Relaxed structures from a DFT study of Zn on Ru's site at the prismatic ⟨a⟩ edge dislocation in Ru (P63/mmc)

They can include metastable forms and reference structures, such as a clean host or a free molecule. Learned potentials proposed many of the starting structures, and made any amorphous part.

The defect in the dipole's cell (Ru647Zn), relaxed in PBEsol with the first 430 atoms held:
648
Lattice="36.5623 0 0 1.2785 27.9945 0 0 0 8.4954" pbc="T T T"
Ru 24.765 1.202 0.001
Ru 27.54 1.221 0.001
Ru 21.99 1.262 0.001
Ru 30.333 1.317 0.001
Ru 19.19 1.385 0.001
Ru 33.139 1.44 0.001
Ru 16.396 1.511 0.001
Ru 13.59 1.647 0.001
Ru 35.95 1.571 0.001
Ru 10.767 1.772 0.001
Ru 26.142 3.534 0.001
Ru 20.654 3.629 0.001
Ru 23.401 3.554 0.001
Ru 28.887 3.576 0.001
Ru 17.89 3.741 0.001
Ru 31.65 3.666 0.001
Ru 34.426 3.784 0.001
Ru 0.657 3.914 0.001
Ru 15.121 3.865 0.001
Ru 12.313 3.998 0.001
Ru 3.474 4.056 0.001
Ru 9.509 4.143 0.001
Ru 6.395 4.243 0.001
Ru 22.066 5.915 0.001
Ru 24.777 5.869 0.001
Ru 27.488 5.876 0.001
Ru 30.207 5.932 0.001
Ru 19.352 6 0.001
Ru 32.933 6.026 0.001
Ru 16.627 6.112 0.001
Ru 35.669 6.143 0.001
Ru 13.882 6.231 0.001
Ru 1.887 6.271 0.001
Ru 4.671 6.44 0
Ru 8.126 6.424 0.002
Ru 11.076 6.373 0.001
Ru 23.445 8.224 0.001
Ru 26.122 8.202 0.002
Ru 28.802 8.229 0.001
Ru 20.774 8.295 0.001
Ru 31.477 8.304 0.001
Ru 18.115 8.397 0.001
Ru 34.137 8.417 0.001
Ru 15.479 8.521 0.001
Ru 36.764 8.554 0.001
Ru 2.775 8.739 0.001
Ru 12.884 8.674 0.001
Ru 5.314 8.927 0
Ru 10.343 8.872 0.001
Ru 7.816 8.973 0
Ru 24.787 10.545 0.002
Ru 27.44 10.544 0.001
Ru 22.142 10.601 0.001
Ru 30.089 10.6 0.002
Ru 19.509 10.702 0.001
Ru 32.725 10.705 0.001
Ru 16.89 10.828 0.001
Ru 35.343 10.842 0.001
Ru 1.378 11.002 0.001
Ru 14.286 10.968 0.001
Ru 11.699 11.111 0
Ru 23.478 12.915 0.002
Ru 26.106 12.871 0.002
Ru 28.738 12.902 0.002
Ru 20.863 13.015 0.002
Ru 31.356 13.002 0.001
Ru 18.256 13.143 0.001
Ru 33.964 13.14 0.001
Ru 15.657 13.281 0.001
Ru 24.801 15.219 0.002
Ru 27.408 15.195 0.002
Ru 22.201 15.318 0.001
Ru 30.01 15.296 0.002
Ru 32.605 15.429 0.001
Ru 19.609 15.453 0.001
Ru 17.01 15.596 0.001
Ru 26.113 17.502 0.002
Ru 23.556 17.621 0.002
Ru 28.656 17.57 0.002
Ru 31.23 17.734 0.002
Ru 20.979 17.776 0.001
Ru 18.384 17.911 0.001
Ru 24.909 19.923 0.001
Ru 22.401 20.035 0.002
Ru 27.337 19.977 0.003
Ru 29.827 19.96 0.001
Ru 19.825 20.2 0.001
Ru 32.367 20.16 0.001
Ru 17.189 20.329 0.001
Ru 24.338 22.386 0.001
Ru 27.632 22.355 0.001
Ru 30.596 22.431 0.001
Ru 21.509 22.469 0.001
Ru 18.721 22.591 0.001
Ru 26.011 24.479 0.002
Ru 28.972 24.601 0.001
Ru 23.066 24.681 0.001
Ru 20.261 24.809 0.001
Ru 31.834 24.757 0.001
Ru 17.467 24.945 0.001
Ru 24.633 26.893 0.001
Ru 27.444 26.863 0.001
Ru 21.782 27.03 0.001
Ru 30.282 26.962 0.001
Ru 33.114 27.098 0.001
Ru 18.981 27.157 0.001
Ru 16.175 27.292 0.001
Ru 26.152 0.435 2.125
Ru 23.372 0.461 2.125
Ru 28.958 0.516 2.125
Ru 20.559 0.578 2.125
Ru 31.766 0.639 2.125
Ru 17.763 0.703 2.125
Ru 14.957 0.839 2.125
Ru 34.579 0.771 2.125
Ru 12.157 0.965 2.125
Ru 22.014 2.82 2.125
Ru 24.768 2.768 2.125
Ru 27.522 2.782 2.125
Ru 19.245 2.928 2.125
Ru 30.288 2.863 2.125
Ru 16.472 3.05 2.125
Ru 33.07 2.978 2.125
Ru 35.86 3.106 2.125
Ru 2.108 3.243 2.125
Ru 13.678 3.187 2.125
Ru 10.872 3.315 2.124
Ru 4.968 3.399 2.125
Ru 7.934 3.515 2.124
Ru 23.413 5.112 2.125
Ru 26.134 5.093 2.125
Ru 28.861 5.13 2.125
Ru 20.689 5.183 2.125
Ru 31.595 5.213 2.125
Ru 17.957 5.288 2.125
Ru 34.339 5.323 2.125
Ru 0.541 5.446 2.125
Ru 15.217 5.404 2.125
Ru 12.43 5.527 2.125
Ru 3.346 5.568 2.125
Ru 6.318 5.638 2.125
Ru 9.603 5.611 2.124
Ru 24.779 7.427 2.125
Ru 27.469 7.432 2.125
Ru 22.092 7.472 2.125
Ru 30.161 7.484 2.125
Ru 19.414 7.556 2.125
Ru 32.845 7.577 2.125
Ru 16.748 7.666 2.125
Ru 35.508 7.695 2.125
Ru 1.57 7.84 2.125
Ru 14.112 7.795 2.125
Ru 4.108 8.04 2.125
Ru 6.596 8.019 2.122
Ru 11.534 7.96 2.124
Ru 9.025 8.075 2.125
Ru 23.453 9.779 2.125
Ru 26.115 9.755 2.125
Ru 28.778 9.782 2.125
Ru 20.803 9.855 2.125
Ru 31.433 9.858 2.125
Ru 18.169 9.961 2.125
Ru 34.069 9.974 2.125
Ru 15.552 10.085 2.125
Ru 36.681 10.11 2.125
Ru 12.957 10.219 2.124
Ru 2.706 10.267 2.124
Ru 10.38 10.374 2.124
Ru 24.786 12.099 2.125
Ru 27.429 12.095 2.126
Ru 22.152 12.162 2.125
Ru 30.068 12.155 2.125
Ru 19.533 12.269 2.125
Ru 32.691 12.267 2.125
Ru 16.926 12.399 2.125
Ru 35.298 12.409 2.125
Ru 14.328 12.541 2.125
Ru 26.103 14.41 2.126
Ru 28.726 14.444 2.126
Ru 23.483 14.462 2.125
Ru 20.877 14.573 2.125
Ru 31.336 14.554 2.125
Ru 18.28 14.714 2.125
Ru 33.936 14.703 2.125
Ru 15.679 14.852 2.125
Ru 27.396 16.73 2.126
Ru 24.816 16.764 2.125
Ru 29.973 16.85 2.126
Ru 22.238 16.884 2.125
Ru 19.65 17.027 2.125
Ru 32.559 16.998 2.125
Ru 17.046 17.167 2.125
Ru 26.119 19.024 2.126
Ru 23.592 19.123 2.125
Ru 28.622 19.073 2.126
Ru 21.052 19.321 2.125
Ru 31.161 19.262 2.125
Ru 18.457 19.474 2.125
Ru 22.864 21.622 2.125
Ru 25.816 21.575 2.124
Ru 29.276 21.558 2.126
Ru 32.054 21.729 2.125
Ru 20.056 21.765 2.125
Ru 17.312 21.883 2.125
Ru 27.551 23.753 2.124
Ru 24.431 23.853 2.125
Ru 30.466 23.945 2.125
Ru 21.627 23.997 2.125
Ru 18.818 24.131 2.125
Ru 26.044 26.086 2.125
Ru 23.173 26.223 2.125
Ru 28.871 26.155 2.125
Ru 20.35 26.348 2.125
Ru 31.738 26.294 2.125
Ru 17.544 26.485 2.125
Ru 24.765 1.202 4.249
Ru 27.54 1.221 4.249
Ru 21.99 1.262 4.249
Ru 30.333 1.317 4.249
Ru 19.19 1.385 4.249
Ru 33.139 1.44 4.249
Ru 16.396 1.511 4.249
Ru 13.59 1.647 4.249
Ru 35.95 1.571 4.249
Ru 10.767 1.772 4.249
Ru 26.142 3.534 4.249
Ru 20.654 3.629 4.249
Ru 23.401 3.554 4.249
Ru 28.887 3.576 4.249
Ru 17.89 3.741 4.249
Ru 31.65 3.666 4.249
Ru 34.426 3.784 4.249
Ru 0.657 3.914 4.249
Ru 15.121 3.864 4.249
Ru 12.313 3.998 4.249
Ru 3.474 4.056 4.248
Ru 9.509 4.143 4.249
Ru 6.395 4.243 4.249
Ru 22.066 5.915 4.249
Ru 24.777 5.869 4.249
Ru 27.488 5.876 4.249
Ru 30.207 5.932 4.249
Ru 19.352 6 4.249
Ru 32.933 6.026 4.249
Ru 16.627 6.112 4.249
Ru 35.669 6.143 4.249
Ru 13.882 6.231 4.248
Ru 1.887 6.271 4.248
Ru 4.671 6.439 4.248
Ru 8.126 6.424 4.25
Ru 11.076 6.373 4.249
Ru 23.445 8.224 4.249
Ru 26.122 8.202 4.249
Ru 28.802 8.229 4.249
Ru 20.774 8.295 4.249
Ru 31.477 8.304 4.249
Ru 18.115 8.397 4.249
Ru 34.137 8.417 4.249
Ru 15.479 8.521 4.249
Ru 36.764 8.554 4.249
Ru 2.775 8.739 4.248
Ru 12.884 8.674 4.248
Ru 5.314 8.927 4.248
Ru 10.343 8.872 4.249
Ru 7.816 8.973 4.247
Ru 24.787 10.545 4.249
Ru 27.44 10.544 4.249
Ru 22.142 10.601 4.249
Ru 30.089 10.6 4.249
Ru 19.509 10.702 4.249
Ru 32.725 10.705 4.249
Ru 16.89 10.828 4.249
Ru 35.343 10.842 4.249
Ru 1.378 11.002 4.248
Ru 14.286 10.968 4.249
Ru 11.699 11.111 4.248
Ru 23.478 12.915 4.249
Ru 26.106 12.871 4.249
Ru 28.738 12.902 4.249
Ru 20.863 13.015 4.249
Ru 31.356 13.002 4.249
Ru 18.256 13.143 4.249
Ru 33.964 13.14 4.249
Ru 15.657 13.281 4.249
Ru 24.801 15.219 4.25
Ru 27.408 15.195 4.249
Ru 22.201 15.318 4.249
Ru 30.01 15.296 4.249
Ru 32.605 15.429 4.249
Ru 19.609 15.453 4.249
Ru 17.01 15.596 4.249
Ru 26.113 17.502 4.25
Ru 23.556 17.621 4.249
Ru 28.656 17.57 4.25
Ru 31.23 17.734 4.249
Ru 20.979 17.776 4.249
Ru 18.384 17.911 4.249
Ru 24.909 19.923 4.249
Ru 22.401 20.035 4.249
Ru 29.827 19.96 4.249
Ru 19.825 20.2 4.249
Ru 32.367 20.16 4.249
Ru 17.189 20.329 4.249
Ru 24.338 22.386 4.249
Ru 27.632 22.355 4.248
Ru 30.596 22.431 4.249
Ru 21.509 22.469 4.249
Ru 18.721 22.591 4.249
Ru 26.011 24.479 4.25
Ru 28.972 24.601 4.249
Ru 23.066 24.681 4.249
Ru 20.261 24.809 4.249
Ru 31.834 24.757 4.249
Ru 17.467 24.945 4.249
Ru 24.633 26.893 4.249
Ru 27.444 26.863 4.249
Ru 21.782 27.03 4.249
Ru 30.282 26.962 4.249
Ru 33.114 27.098 4.249
Ru 18.981 27.157 4.249
Ru 16.175 27.292 4.249
Ru 27.337 19.977 4.251
Ru 26.152 0.435 6.373
Ru 23.372 0.461 6.373
Ru 28.958 0.516 6.373
Ru 20.559 0.578 6.373
Ru 31.766 0.639 6.373
Ru 17.763 0.703 6.373
Ru 14.957 0.839 6.372
Ru 34.579 0.771 6.373
Ru 12.157 0.965 6.373
Ru 22.014 2.82 6.373
Ru 24.768 2.768 6.373
Ru 27.522 2.782 6.373
Ru 19.245 2.928 6.373
Ru 30.288 2.863 6.373
Ru 16.472 3.05 6.373
Ru 33.07 2.978 6.373
Ru 35.86 3.106 6.372
Ru 2.108 3.243 6.372
Ru 13.678 3.187 6.373
Ru 10.872 3.315 6.372
Ru 4.968 3.399 6.372
Ru 7.934 3.515 6.372
Ru 23.413 5.112 6.373
Ru 26.134 5.093 6.373
Ru 28.861 5.13 6.373
Ru 20.689 5.183 6.373
Ru 31.595 5.213 6.373
Ru 17.957 5.288 6.373
Ru 34.339 5.323 6.372
Ru 0.541 5.446 6.372
Ru 15.217 5.404 6.373
Ru 12.43 5.527 6.373
Ru 3.346 5.568 6.373
Ru 6.318 5.638 6.373
Ru 9.602 5.611 6.372
Ru 24.779 7.427 6.373
Ru 27.469 7.432 6.373
Ru 22.092 7.472 6.373
Ru 30.161 7.484 6.373
Ru 19.414 7.556 6.373
Ru 32.845 7.577 6.372
Ru 16.748 7.666 6.373
Ru 35.508 7.695 6.373
Ru 1.57 7.84 6.373
Ru 14.112 7.795 6.372
Ru 4.108 8.04 6.372
Ru 6.596 8.019 6.37
Ru 11.534 7.96 6.372
Ru 9.025 8.075 6.372
Ru 23.453 9.779 6.373
Ru 26.115 9.755 6.373
Ru 28.778 9.782 6.373
Ru 20.803 9.855 6.373
Ru 31.433 9.858 6.373
Ru 18.169 9.961 6.373
Ru 34.069 9.974 6.373
Ru 15.552 10.085 6.372
Ru 36.681 10.11 6.372
Ru 12.957 10.219 6.372
Ru 2.706 10.267 6.372
Ru 10.38 10.374 6.372
Ru 24.786 12.099 6.373
Ru 27.429 12.095 6.373
Ru 22.152 12.162 6.373
Ru 30.068 12.155 6.373
Ru 19.533 12.269 6.373
Ru 32.691 12.267 6.373
Ru 16.926 12.399 6.372
Ru 35.298 12.409 6.372
Ru 14.328 12.541 6.372
Ru 26.103 14.41 6.373
Ru 28.726 14.444 6.373
Ru 23.483 14.462 6.373
Ru 20.877 14.573 6.373
Ru 31.336 14.554 6.373
Ru 18.28 14.714 6.372
Ru 33.936 14.703 6.373
Ru 15.679 14.852 6.372
Ru 27.396 16.73 6.373
Ru 24.816 16.764 6.373
Ru 29.973 16.85 6.373
Ru 22.238 16.884 6.373
Ru 19.65 17.027 6.373
Ru 32.559 16.998 6.373
Ru 17.046 17.167 6.372
Ru 26.119 19.024 6.374
Ru 23.592 19.123 6.373
Ru 28.622 19.073 6.373
Ru 21.052 19.321 6.373
Ru 31.161 19.262 6.373
Ru 18.457 19.474 6.373
Ru 22.864 21.622 6.372
Ru 25.816 21.575 6.371
Ru 29.276 21.558 6.373
Ru 32.054 21.729 6.372
Ru 20.056 21.765 6.373
Ru 17.312 21.883 6.372
Ru 27.551 23.753 6.372
Ru 24.431 23.853 6.372
Ru 30.466 23.945 6.373
Ru 21.627 23.997 6.372
Ru 18.818 24.131 6.372
Ru 26.044 26.086 6.373
Ru 23.173 26.223 6.373
Ru 28.871 26.155 6.373
Ru 20.35 26.348 6.372
Ru 31.738 26.294 6.373
Ru 17.544 26.485 6.372
Ru 2.203 1.706 0.001
Ru 5.069 1.844 0.001
Ru 7.898 1.909 0.001
Ru 3.964 11.15 0
Ru 9.12 11.232 0.001
Ru 6.54 11.267 0
Ru 36.562 13.296 0.001
Ru 2.599 13.444 0.001
Ru 13.059 13.422 0.001
Ru 10.454 13.532 0.001
Ru 5.21 13.552 0.001
Ru 7.835 13.585 0.001
Ru 35.2 15.59 0.001
Ru 1.245 15.73 0.001
Ru 14.403 15.726 0.001
Ru 3.867 15.842 0.002
Ru 11.785 15.832 0.001
Ru 6.507 15.903 0.001
Ru 9.151 15.896 0.001
Ru 33.817 17.889 0.001
Ru 15.768 18.034 0.001
Ru 36.429 18.025 0.002
Ru 2.501 18.138 0.002
Ru 13.134 18.14 0.001
Ru 5.154 18.209 0.002
Ru 7.825 18.235 0.002
Ru 10.486 18.215 0.002
Ru 34.99 20.303 0.002
Ru 1.09 20.422 0.002
Ru 14.525 20.438 0.002
Ru 3.769 20.511 0.003
Ru 11.846 20.523 0.002
Ru 6.467 20.566 0.002
Ru 9.165 20.567 0.002
Ru 33.399 22.553 0.002
Ru 15.981 22.707 0.001
Ru 36.16 22.676 0.002
Ru 2.345 22.784 0.002
Ru 13.251 22.812 0.002
Ru 5.072 22.874 0.003
Ru 7.808 22.911 0.002
Ru 10.523 22.882 0.002
Ru 34.642 24.894 0.002
Ru 37.43 25.022 0.002
Ru 3.65 25.137 0.003
Ru 14.694 25.067 0.002
Ru 6.416 25.217 0.003
Ru 9.172 25.23 0.003
Ru 11.926 25.176 0.002
Ru 35.924 27.228 0.002
Ru 2.173 27.361 0.002
Ru 13.379 27.417 0.002
Ru 4.981 27.483 0.002
Ru 10.568 27.535 0.001
Ru 7.787 27.562 0.002
Ru 0.827 0.902 2.125
Ru 3.658 1.037 2.125
Ru 6.497 1.135 2.125
Ru 9.307 1.102 2.125
Ru 5.28 10.43 2.124
Ru 7.822 10.495 2.124
Ru 1.331 12.57 2.125
Ru 3.926 12.704 2.125
Ru 11.735 12.678 2.125
Ru 6.529 12.802 2.125
Ru 9.136 12.777 2.125
Ru 36.534 14.858 2.125
Ru 2.581 14.996 2.127
Ru 13.073 14.98 2.124
Ru 5.198 15.095 2.123
Ru 7.83 15.125 2.123
Ru 10.457 15.08 2.126
Ru 35.155 17.156 2.125
Ru 1.209 17.292 2.126
Ru 14.428 17.293 2.124
Ru 3.845 17.395 2.124
Ru 9.151 17.448 2.124
Ru 11.797 17.393 2.126
Ru 6.496 17.454 2.121
Ru 33.735 19.445 2.126
Ru 15.822 19.598 2.125
Ru 36.362 19.583 2.128
Ru 2.457 19.693 2.125
Ru 13.162 19.701 2.127
Ru 5.136 19.769 2.098
Ru 7.813 19.795 2.096
Ru 10.495 19.77 2.124
Ru 34.833 21.855 2.126
Ru 1.005 21.973 2.124
Ru 14.585 21.994 2.126
Ru 3.732 22.063 2.122
Ru 6.449 22.121 2.096
Ru 9.158 22.124 2.121
Ru 11.872 22.081 2.124
Ru 33.284 24.086 2.126
Ru 36.075 24.215 2.126
Ru 2.288 24.332 2.124
Ru 16.049 24.254 2.125
Ru 5.049 24.424 2.125
Ru 10.538 24.442 2.124
Ru 13.285 24.366 2.126
Ru 7.798 24.466 2.125
Ru 34.553 26.428 2.125
Ru 14.749 26.61 2.125
Ru 37.364 26.558 2.126
Ru 3.605 26.681 2.128
Ru 11.949 26.732 2.126
Ru 6.399 26.778 2.127
Ru 9.175 26.793 2.128
Ru 2.204 1.704 4.249
Ru 5.069 1.843 4.249
Ru 7.896 1.908 4.249
Ru 3.964 11.151 4.248
Ru 9.12 11.233 4.248
Ru 6.54 11.269 4.248
Ru 36.563 13.298 4.249
Ru 2.599 13.443 4.249
Ru 13.059 13.424 4.248
Ru 10.454 13.532 4.249
Ru 5.208 13.553 4.248
Ru 7.836 13.586 4.248
Ru 35.201 15.591 4.249
Ru 1.245 15.73 4.249
Ru 14.403 15.726 4.249
Ru 11.785 15.831 4.249
Ru 3.876 15.86 4.25
Ru 6.507 15.9 4.249
Ru 9.143 15.913 4.249
Ru 33.818 17.889 4.249
Ru 15.767 18.034 4.249
Ru 36.428 18.023 4.25
Ru 2.502 18.14 4.25
Ru 13.134 18.139 4.249
Ru 5.153 18.196 4.25
Ru 7.825 18.223 4.249
Ru 10.484 18.216 4.249
Ru 34.99 20.304 4.25
Ru 1.109 20.422 4.25
Ru 14.525 20.438 4.249
Ru 11.826 20.524 4.25
Ru 33.401 22.553 4.249
Ru 15.98 22.707 4.249
Ru 36.16 22.675 4.25
Ru 13.252 22.81 4.249
Ru 34.644 24.893 4.249
Ru 37.429 25.022 4.25
Ru 14.692 25.066 4.249
Ru 11.926 25.176 4.25
Ru 35.926 27.228 4.249
Ru 2.172 27.36 4.25
Ru 13.378 27.417 4.249
Ru 4.982 27.484 4.25
Ru 10.569 27.534 4.249
Ru 7.786 27.563 4.25
Ru 3.758 20.515 4.25
Zn 6.468 20.571 4.25
Ru 9.175 20.571 4.25
Ru 2.344 22.786 4.25
Ru 5.06 22.878 4.251
Ru 7.82 22.917 4.251
Ru 10.523 22.883 4.25
Ru 3.663 25.123 4.25
Ru 6.416 25.212 4.25
Ru 9.159 25.214 4.25
Ru 0.827 0.902 6.373
Ru 3.659 1.037 6.373
Ru 6.497 1.134 6.374
Ru 9.307 1.102 6.373
Ru 5.28 10.43 6.371
Ru 7.822 10.495 6.372
Ru 1.331 12.57 6.372
Ru 3.926 12.704 6.372
Ru 11.735 12.678 6.372
Ru 6.529 12.802 6.372
Ru 9.136 12.777 6.371
Ru 36.534 14.858 6.373
Ru 2.581 14.996 6.371
Ru 13.073 14.979 6.373
Ru 5.198 15.095 6.375
Ru 7.83 15.125 6.375
Ru 10.457 15.08 6.371
Ru 35.155 17.156 6.374
Ru 1.209 17.292 6.373
Ru 14.428 17.293 6.373
Ru 3.845 17.395 6.375
Ru 9.151 17.448 6.374
Ru 11.797 17.392 6.372
Ru 6.496 17.454 6.378
Ru 33.735 19.445 6.373
Ru 15.822 19.598 6.373
Ru 36.362 19.583 6.372
Ru 2.457 19.692 6.375
Ru 13.162 19.701 6.371
Ru 5.137 19.768 6.404
Ru 7.813 19.794 6.403
Ru 10.495 19.77 6.375
Ru 34.833 21.855 6.373
Ru 1.005 21.973 6.375
Ru 14.585 21.994 6.373
Ru 3.733 22.062 6.379
Ru 6.45 22.12 6.405
Ru 9.158 22.124 6.379
Ru 11.872 22.081 6.375
Ru 33.284 24.086 6.373
Ru 36.075 24.215 6.374
Ru 2.288 24.332 6.376
Ru 16.049 24.254 6.373
Ru 5.049 24.424 6.375
Ru 10.538 24.442 6.376
Ru 13.285 24.366 6.373
Ru 7.798 24.465 6.376
Ru 34.553 26.428 6.373
Ru 14.748 26.61 6.373
Ru 37.364 26.558 6.373
Ru 3.605 26.681 6.372
Ru 11.949 26.732 6.373
Ru 6.399 26.778 6.373
Ru 9.175 26.793 6.372

The defect in the perfect supercell (Ru255Zn), relaxed in PBEsol with the first 38 atoms held:
256
Lattice="21.528 0 0 10.764 18.6438 0 0 0 8.4954" pbc="T T T"
Ru 10.762 1.553 0
Ru 10.762 6.214 0
Ru 9.417 8.544 0
Ru 12.108 8.544 0
Ru 16.144 10.874 0
Ru 26.908 10.874 0
Ru 20.181 13.205 0
Ru 22.872 13.205 0
Ru 21.526 15.535 0
Ru 10.766 3.108 2.124
Ru 10.766 7.769 2.124
Ru 6.729 10.1 2.124
Ru 14.802 10.1 2.124
Ru 18.839 12.43 2.124
Ru 21.53 12.43 2.124
Ru 24.221 12.43 2.124
Ru 20.184 14.761 2.124
Ru 22.875 14.761 2.124
Ru 21.53 17.091 2.124
Ru 10.762 1.553 4.248
Ru 10.762 6.214 4.248
Ru 9.417 8.544 4.248
Ru 12.108 8.544 4.248
Ru 16.144 10.874 4.248
Ru 26.908 10.874 4.248
Ru 20.181 13.205 4.248
Ru 22.872 13.205 4.248
Ru 21.526 15.535 4.248
Ru 10.766 3.108 6.372
Ru 10.766 7.769 6.372
Ru 6.729 10.1 6.372
Ru 14.802 10.1 6.372
Ru 18.839 12.43 6.372
Ru 21.53 12.43 6.372
Ru 24.221 12.43 6.372
Ru 20.184 14.761 6.372
Ru 22.875 14.761 6.372
Ru 21.53 17.091 6.372
Ru 2.706 1.556 0.002
Ru 5.361 1.552 0.001
Ru 8.073 1.553 0
Ru 13.45 1.553 0.001
Ru 16.162 1.552 0.002
Ru 18.815 1.556 0.001
Zn 21.527 1.553 0.002
Ru 4.034 3.883 0.001
Ru 6.727 3.882 0.001
Ru 9.415 3.883 0
Ru 12.109 3.883 0.001
Ru 14.797 3.881 0.001
Ru 17.488 3.882 0.002
Ru 20.168 3.895 0.001
Ru 22.883 3.897 0.002
Ru 5.38 6.216 0.001
Ru 8.07 6.213 0
Ru 13.454 6.213 0.001
Ru 16.144 6.215 0.001
Ru 18.844 6.197 0.001
Ru 21.526 6.213 0.002
Ru 24.206 6.198 0.001
Ru 6.724 8.542 0
Ru 14.8 8.543 0
Ru 17.488 8.546 0.001
Ru 20.18 8.545 0.001
Ru 22.871 8.545 0.001
Ru 25.564 8.546 0.001
Ru 8.072 10.876 0.001
Ru 10.762 10.876 0.001
Ru 13.452 10.876 0.001
Ru 18.836 10.873 0.001
Ru 21.526 10.873 0
Ru 24.216 10.873 0
Ru 9.415 13.204 0.001
Ru 12.109 13.205 0.001
Ru 14.799 13.203 0
Ru 17.489 13.206 0.001
Ru 25.564 13.206 0
Ru 28.252 13.202 0.001
Ru 10.761 15.535 0.002
Ru 16.145 15.535 0.001
Ru 18.834 15.536 0
Ru 24.217 15.536 0.001
Ru 26.906 15.534 0.001
Ru 13.444 15.552 0.001
Ru 29.607 15.552 0.002
Ru 12.112 17.85 0.001
Ru 30.937 17.847 0.002
Ru 14.798 17.867 0.002
Ru 17.49 17.865 0.001
Ru 20.178 17.866 0.001
Ru 22.873 17.866 0
Ru 25.561 17.865 0.001
Ru 28.252 17.865 0
Ru 4.042 0.777 2.127
Ru 6.729 0.78 2.123
Ru 9.42 0.778 2.124
Ru 12.111 0.778 2.124
Ru 14.801 0.779 2.123
Ru 17.49 0.777 2.127
Ru 2.691 3.108 2.129
Ru 5.384 3.11 2.127
Ru 8.075 3.108 2.124
Ru 13.457 3.108 2.125
Ru 16.147 3.109 2.127
Ru 18.842 3.107 2.131
Ru 4.039 5.439 2.127
Ru 6.729 5.439 2.124
Ru 9.42 5.439 2.124
Ru 12.111 5.439 2.124
Ru 14.802 5.439 2.125
Ru 17.492 5.438 2.127
Ru 20.183 5.44 2.127
Ru 22.876 5.443 2.127
Ru 5.383 7.769 2.124
Ru 8.075 7.769 2.124
Ru 13.457 7.769 2.124
Ru 16.148 7.769 2.124
Ru 18.837 7.768 2.123
Ru 21.53 7.773 2.124
Ru 24.222 7.768 2.123
Ru 9.421 10.1 2.124
Ru 12.111 10.1 2.124
Ru 17.493 10.099 2.124
Ru 20.184 10.1 2.125
Ru 22.876 10.1 2.125
Ru 25.566 10.1 2.124
Ru 8.075 12.431 2.125
Ru 10.766 12.431 2.125
Ru 13.457 12.431 2.124
Ru 16.147 12.431 2.124
Ru 26.912 12.43 2.124
Ru 9.42 14.76 2.127
Ru 12.111 14.761 2.127
Ru 14.8 14.76 2.123
Ru 17.493 14.76 2.125
Ru 25.566 14.76 2.125
Ru 28.258 14.759 2.123
Ru 10.766 17.095 2.131
Ru 13.457 17.09 2.127
Ru 16.15 17.09 2.124
Ru 18.839 17.092 2.125
Ru 24.22 17.091 2.125
Ru 26.909 17.09 2.125
Ru 29.6 17.089 2.127
Ru 1.347 0.779 2.154
Ru 20.184 0.778 2.154
Ru 21.53 3.108 2.154
Ru 18.827 1.55 4.248
Ru 2.697 1.552 4.249
Ru 5.38 1.554 4.248
Ru 8.073 1.552 4.248
Ru 13.45 1.552 4.248
Ru 16.143 1.552 4.249
Ru 21.526 1.553 4.25
Ru 4.033 3.883 4.249
Ru 6.727 3.883 4.249
Ru 9.417 3.883 4.248
Ru 12.107 3.883 4.248
Ru 14.797 3.883 4.249
Ru 17.49 3.882 4.249
Ru 20.178 3.89 4.25
Ru 22.874 3.891 4.25
Ru 5.381 6.215 4.248
Ru 8.071 6.214 4.248
Ru 13.453 6.213 4.248
Ru 16.143 6.215 4.248
Ru 18.835 6.215 4.249
Ru 21.526 6.217 4.249
Ru 24.217 6.214 4.248
Ru 6.726 8.544 4.248
Ru 14.798 8.544 4.248
Ru 17.489 8.546 4.248
Ru 20.18 8.545 4.249
Ru 22.872 8.545 4.248
Ru 25.564 8.546 4.248
Ru 8.071 10.874 4.248
Ru 10.762 10.874 4.248
Ru 13.453 10.875 4.248
Ru 18.835 10.875 4.248
Ru 21.526 10.874 4.248
Ru 24.217 10.874 4.248
Ru 9.416 13.204 4.249
Ru 12.108 13.204 4.248
Ru 14.8 13.203 4.248
Ru 17.49 13.205 4.248
Ru 25.562 13.204 4.248
Ru 28.252 13.202 4.248
Ru 10.761 15.537 4.249
Ru 13.454 15.535 4.249
Ru 16.145 15.535 4.249
Ru 18.835 15.535 4.248
Ru 24.217 15.535 4.248
Ru 26.907 15.534 4.248
Ru 29.598 15.535 4.249
Ru 12.112 17.861 4.25
Ru 14.801 17.864 4.249
Ru 17.49 17.866 4.249
Ru 20.18 17.866 4.248
Ru 22.871 17.866 4.248
Ru 25.561 17.866 4.248
Ru 28.25 17.864 4.249
Ru 30.938 17.861 4.249
Ru 1.347 0.779 6.344
Ru 20.184 0.778 6.347
Ru 21.53 3.108 6.344
Ru 4.042 0.778 6.371
Ru 6.729 0.78 6.374
Ru 9.42 0.778 6.372
Ru 12.112 0.778 6.372
Ru 14.802 0.779 6.375
Ru 17.49 0.777 6.372
Ru 2.69 3.107 6.369
Ru 5.384 3.109 6.371
Ru 8.074 3.108 6.372
Ru 13.457 3.108 6.373
Ru 16.148 3.109 6.371
Ru 18.84 3.107 6.368
Ru 4.039 5.439 6.371
Ru 6.729 5.439 6.372
Ru 9.42 5.439 6.372
Ru 12.111 5.439 6.372
Ru 14.803 5.438 6.373
Ru 17.492 5.438 6.371
Ru 20.183 5.441 6.372
Ru 22.876 5.443 6.371
Ru 5.383 7.769 6.372
Ru 8.075 7.769 6.372
Ru 13.457 7.769 6.372
Ru 16.148 7.769 6.373
Ru 18.837 7.769 6.374
Ru 21.53 7.772 6.373
Ru 24.222 7.769 6.374
Ru 9.421 10.1 6.372
Ru 12.111 10.1 6.372
Ru 17.493 10.099 6.372
Ru 20.183 10.1 6.372
Ru 22.875 10.1 6.372
Ru 25.566 10.099 6.372
Ru 8.075 12.431 6.372
Ru 10.766 12.431 6.373
Ru 13.457 12.431 6.373
Ru 16.147 12.431 6.372
Ru 26.912 12.43 6.372
Ru 9.421 14.761 6.371
Ru 12.11 14.761 6.37
Ru 14.8 14.76 6.374
Ru 17.493 14.76 6.372
Ru 25.566 14.76 6.372
Ru 28.258 14.76 6.375
Ru 10.765 17.094 6.368
Ru 13.458 17.09 6.372
Ru 16.15 17.09 6.373
Ru 18.839 17.091 6.372
Ru 24.221 17.091 6.372
Ru 26.908 17.089 6.373
Ru 29.601 17.089 6.372
